Relaxed structures: F-43m CdSe(110) on P21/c SrBiO3(10-1)

2 cells of CdSe(110) on 1 of SrBiO3(10-1), with [001] along [010]; the film is strained by +0.2% and −1.9% in the plane and +0.7% along its normal. The learned potential PET-MAD placed the film on the substrate, for up to three pairs of terminations. DFT then relaxed up to 6 Å on each side of the interface, with the rest of the substrate held and the rest of the film rigid, and the same atoms of each slab alone.

The interface (16 Bi, 22 Cd, 48 O, 22 Se and 16 Sr atoms), relaxed in r2SCAN+rVV10:
124
Lattice="6.1206 0 0 0 8.4787 0 0 0 60.48" pbc="T T F"
O 0.703 8.381 7.072
O 0.891 4.292 7.234
O 3.132 2.191 7.405
Sr 5.752 2.084 7.625
Bi 2.608 0.007 7.788
Sr 5.74 6.345 7.927
Bi 2.75 4.156 8.065
O 3.154 6.234 8.144
O 4.709 3.959 8.998
O 4.912 0.44 9.279
O 1.909 0.308 9.806
O 2.045 3.902 9.97
O 0.263 6.437 10.283
Sr 3.413 2.017 10.831
Bi 6.114 4.207 10.887
Sr 2.778 6.349 10.917
Bi 0.009 8.467 10.866
O 5.944 2.007 11.502
O 4.365 7.989 11.988
O 4.231 4.676 12.131
O 1.17 8.041 12.599
O 1.305 4.729 12.743
O 2.805 2.22 13.233
Bi 3.06 0 13.849
Bi 3.06 4.239 13.849
Sr 5.811 6.366 13.772
Sr 0.31 2.113 13.927
O 3.316 6.259 14.466
O 4.816 3.75 14.956
O 4.95 0.437 15.099
O 1.89 3.802 15.568
O 1.756 0.489 15.711
O 0.255 6.46 16.201
Sr 3.37 2.127 16.74
Bi 0 0 16.818
Bi 0 4.239 16.818
Sr 2.75 6.352 16.895
O 5.865 2.019 17.434
O 4.365 7.989 17.924
O 4.231 4.677 18.068
O 1.17 8.042 18.536
O 1.305 4.729 18.679
O 2.805 2.22 19.169
Sr 5.811 6.366 19.708
Bi 3.06 0 19.786
Bi 3.06 4.239 19.786
Sr 0.31 2.113 19.864
O 3.316 6.259 20.403
O 4.816 3.75 20.893
O 4.95 0.437 21.036
O 1.89 3.802 21.504
O 1.756 0.489 21.648
O 0.255 6.46 22.137
Sr 3.37 2.127 22.677
Bi 0 0 22.754
Bi 0 4.239 22.754
Sr 2.75 6.352 22.832
O 5.865 2.019 23.371
O 4.365 7.989 23.861
O 4.231 4.677 24.004
O 1.352 4.661 24.456
O 1.17 8.042 24.473
O 2.957 2.09 25.101
Bi 3.047 0.001 25.652
Bi 3.037 4.238 25.676
Sr 5.828 6.332 25.733
Sr 0.168 2.104 25.985
O 3.079 6.385 26.063
O 4.848 0.105 26.694
O 4.847 4.13 26.737
O 1.779 0.366 27.222
O 1.782 3.844 27.242
O 6.087 6.354 28.105
O 5.461 2.103 28.394
Sr 2.571 6.356 28.527
Sr 3.011 2.109 28.633
Bi 5.741 4.251 28.857
Bi 5.76 8.45 28.85
O 3.784 8.283 29.549
O 3.762 4.414 29.551
Se 1.47 2.103 31.356
Se 1.308 6.356 31.419
Cd 2.966 4.301 31.615
Cd 2.982 8.396 31.619
Cd 0.075 2.107 33.571
Se 4.601 4.214 33.648
Se 4.603 0.001 33.659
Cd 0.025 6.346 33.696
Cd 3.089 0.006 35.817
Se 1.509 2.107 35.796
Cd 3.096 4.203 35.813
Se 1.554 6.342 35.832
Cd 0.034 2.104 37.985
Se 4.592 4.224 37.984
Cd 0.034 6.343 37.985
Se 4.592 8.463 37.984
Se 1.531 2.104 40.16
Cd 3.095 4.223 40.16
Se 1.531 6.343 40.16
Cd 3.095 8.463 40.16
Cd 0.034 2.104 42.336
Se 4.592 4.224 42.336
Cd 0.034 6.343 42.336
Se 4.592 8.463 42.336
Se 1.531 2.104 44.512
Cd 3.095 4.223 44.512
Se 1.531 6.343 44.512
Cd 3.095 8.463 44.512
Cd 0.034 2.104 46.688
Se 4.592 4.224 46.688
Cd 0.034 6.343 46.688
Se 4.592 8.463 46.688
Cd 3.048 4.234 48.805
Cd 3.048 8.473 48.805
Se 1.482 2.115 48.9
Se 1.482 6.354 48.9
Se 4.582 0.005 50.965
Se 4.582 4.244 50.965
Cd 0.027 2.124 51.16
Cd 0.027 6.364 51.16
Cd 2.621 0.006 52.643
Cd 2.621 4.245 52.643
Se 1.372 2.125 53.4
Se 1.372 6.364 53.4

The strained slab of F-43m CdSe(110) alone (22 Cd and 22 Se atoms), relaxed in r2SCAN+rVV10:
44
Lattice="6.1206 0 0 0 8.4787 0 0 0 35.84" pbc="T T F"
Se 1.356 2.112 6.855
Se 1.356 6.351 6.855
Cd 2.609 4.232 7.604
Cd 2.609 8.471 7.604
Cd 0.017 2.109 9.099
Cd 0.017 6.349 9.099
Se 4.568 4.228 9.287
Se 4.568 8.468 9.287
Se 1.471 2.102 11.357
Cd 3.039 4.221 11.45
Se 1.471 6.341 11.357
Cd 3.039 8.461 11.45
Cd 0.022 2.095 13.57
Se 4.58 4.215 13.57
Cd 0.022 6.334 13.57
Se 4.58 8.454 13.57
Se 1.519 2.095 15.745
Cd 3.083 4.215 15.746
Se 1.519 6.334 15.745
Cd 3.083 8.454 15.746
Cd 0.022 2.095 17.922
Se 4.58 4.215 17.921
Cd 0.022 6.334 17.922
Se 4.58 8.454 17.921
Se 1.519 2.095 20.097
Cd 3.083 4.215 20.098
Se 1.519 6.334 20.097
Cd 3.083 8.454 20.098
Cd 0.022 2.095 22.273
Se 4.58 4.215 22.273
Cd 0.022 6.334 22.273
Se 4.58 8.454 22.273
Cd 3.036 4.225 24.39
Cd 3.036 8.464 24.39
Se 1.47 2.106 24.485
Se 1.47 6.345 24.485
Se 4.57 4.235 26.55
Se 4.57 8.475 26.55
Cd 0.015 2.115 26.746
Cd 0.015 6.355 26.746
Cd 2.609 4.236 28.228
Cd 2.609 8.476 28.228
Se 1.36 2.116 28.985
Se 1.36 6.356 28.985

The interface (16 Bi, 22 Cd, 48 O, 22 Se and 16 Sr atoms), relaxed in r2SCAN+rVV10:
124
Lattice="6.1206 0 0 0 8.4787 0 0 0 60.48" pbc="T T F"
O 4.237 8.45 6.843
O 0.944 8.107 7.186
Sr 5.795 1.707 7.556
O 2.297 2.08 7.98
Bi 2.766 4.231 8.076
Sr 5.494 6.578 8.067
Bi 2.673 8.473 8.104
O 4.806 3.989 8.379
O 3.13 6.495 8.709
O 4.906 0.515 9.469
O 1.927 0.254 10.127
O 2.175 4.09 10.097
O 0.154 6.453 10.466
Sr 3.383 2.09 10.973
Bi 0.111 4.245 11.045
Bi 6.116 0.008 11.066
Sr 2.767 6.399 11.128
O 5.951 2.029 11.684
O 4.365 7.989 12.162
O 4.231 4.676 12.305
O 1.17 8.041 12.773
O 1.305 4.729 12.917
O 2.805 2.22 13.407
Sr 5.811 6.366 13.946
Bi 3.06 0 14.023
Bi 3.06 4.239 14.023
Sr 0.31 2.113 14.101
O 3.316 6.259 14.64
O 4.816 3.75 15.13
O 4.95 0.437 15.274
O 1.89 3.802 15.742
O 1.756 0.489 15.885
O 0.255 6.46 16.375
Sr 3.37 2.127 16.914
Bi 0 0 16.992
Bi 0 4.239 16.992
Sr 2.75 6.352 17.069
O 5.865 2.019 17.609
O 4.365 7.989 18.099
O 4.231 4.677 18.242
O 1.17 8.042 18.71
O 1.305 4.729 18.853
O 2.805 2.22 19.343
Sr 5.811 6.366 19.882
Bi 3.06 0 19.96
Sr 0.31 2.113 20.038
Bi 3.06 4.239 19.96
O 3.316 6.259 20.577
O 4.816 3.75 21.067
O 4.95 0.437 21.21
O 1.89 3.802 21.678
O 1.756 0.489 21.822
O 0.255 6.46 22.312
Bi 0 0 22.928
Sr 3.37 2.127 22.851
Bi 0 4.239 22.928
Sr 2.75 6.352 23.006
O 5.865 2.019 23.545
O 4.365 7.989 24.035
O 4.231 4.677 24.178
O 1.17 8.042 24.647
O 1.337 4.736 24.732
O 2.854 2.198 25.272
Sr 5.816 6.364 25.708
Bi 3.043 4.231 25.887
Bi 3.072 8.47 25.913
Sr 0.283 2.121 25.986
O 3.405 6.226 26.515
O 5.024 0.326 27.064
O 4.721 3.725 27.156
O 1.789 3.684 27.466
O 0.585 6.243 27.944
O 1.834 0.423 27.976
Bi 6.091 4.396 28.829
Bi 6.087 8.317 28.821
Sr 3.199 2.251 28.887
Sr 2.867 6.311 28.915
O 5.459 1.884 29.701
O 4.911 5.822 30.068
O 2.158 4.197 30.21
Se 1.829 8.18 31.545
Cd 0.116 1.786 31.674
Cd 6.032 6.307 31.802
Se 1.54 4.08 31.899
Cd 3.05 8.253 33.841
Se 4.757 1.818 33.85
Cd 3.354 4.017 33.863
Se 4.725 6.216 34.04
Cd 0.105 1.901 36.039
Se 1.735 3.975 36.001
Cd 0.212 6.106 36.115
Se 1.679 8.275 36.08
Se 4.755 1.884 38.224
Cd 3.192 4.003 38.225
Se 4.755 6.123 38.224
Cd 3.192 8.243 38.225
Cd 0.131 1.884 40.4
Se 1.695 4.004 40.4
Cd 0.131 6.123 40.4
Se 1.695 8.243 40.4
Se 4.755 1.884 42.576
Cd 3.192 4.003 42.576
Se 4.755 6.123 42.576
Cd 3.192 8.243 42.576
Cd 0.131 1.884 44.752
Se 1.695 4.004 44.751
Cd 0.131 6.123 44.752
Se 1.695 8.243 44.751
Se 4.755 1.884 46.927
Cd 3.192 4.003 46.928
Se 4.755 6.123 46.927
Cd 3.192 8.243 46.928
Cd 0.178 1.894 49.045
Cd 0.178 6.133 49.045
Se 1.744 4.014 49.14
Se 1.744 8.254 49.14
Se 4.764 1.905 51.204
Se 4.764 6.144 51.204
Cd 3.199 4.024 51.4
Cd 3.199 8.263 51.4
Cd 0.605 1.906 52.882
Cd 0.605 6.145 52.882
Se 1.854 4.025 53.639
Se 1.854 8.264 53.639
